Orthorhombic Ta4Cu from first principles

Ta4Cu was modelled from Ta4Pd (Fmmm; itself a constructed crystal) by replacing Pd by Cu.

How was it computed?
r2SCAN: meta-GGA DFT (our DFT code), gave the structure
HSE06: hybrid DFT (our DFT code), relaxed for itself
PBEsol: plane-wave DFT (our DFT code), relaxed for itself
PET-OMAD-S: machine-learned potential, relaxed for itself

Computing times, on virtual CPUs of a shared AMD EPYC server
Method | k-points | One run
r2SCAN (our DFT code) | 13×13×13 | 2.7 min on 1 CPU
r2SCAN (VASP) | 13×13×13 | not given
PBEsol (our DFT code) | 13×13×13 | 93 s on 1 CPU
HSE06 (our DFT code) | 11×11×11 | 37 s on 12 CPUs
PET-OMAD-S | n/a | under 1 s on 1 CPU
One run is the wall time to compute the 5-atom cell from scratch, at fixed geometry with those k-points, plus any analysis of its bands, orbitals and charges, which differs between methods.

HSE06 tends to make a metal's bands too wide and its moments too large, so a GGA is often nearer to measurement. The density of states is a broadened average over interpolated bands, and can be 20% or more from the value at the Fermi level itself.

Where are the atoms?
The crystal is orthorhombic (Fmmm). Its primitive cell in POSCAR format:
Ta4Cu
1.0
1.7183 2.1953 0
-1.7183 2.1953 0
1.7183 0 11.1455
Cu Ta
1 4
Direct
0 0 0
0.804 0.196 0.392
0.196 0.804 0.608
0.5916 0.4084 0.8168
0.4084 0.5916 0.1832

What is known of its stability?
At 0 K, r2SCAN finds no imaginary vibration at the zone centre. In r2SCAN it is unstable against its elements.

What does the calculation predict?
Property | Method and value
Formation energy (eV/atom) | r2SCAN gives 0.067, HSE06 gives 0.081, PBEsol gives 0.060, PET-OMAD-S gives 0.060
Volume per atom (Å³) | r2SCAN gives 16.82, HSE06 gives 17.00, PBEsol gives 16.50, PET-OMAD-S gives 16.50
Bulk modulus (GPa) | PBEsol gives 196, PET-OMAD-S gives 177
Density of states at E_F (states/eV per atom) | r2SCAN gives 0.98, HSE06 gives 0.89, PBEsol gives 1.01
Shear modulus (GPa) | PBEsol gives 55, PET-OMAD-S gives 47
Debye temperature from elasticity (K) | PBEsol gives 245, PET-OMAD-S gives 227
Highest phonon at Γ (cm⁻¹) | r2SCAN gives 209, HSE06 gives 203, PBEsol gives 213, PET-OMAD-S gives 210

It has no band gap in r2SCAN, and the states at the Fermi level are mainly Ta d. It has none in HSE06 either.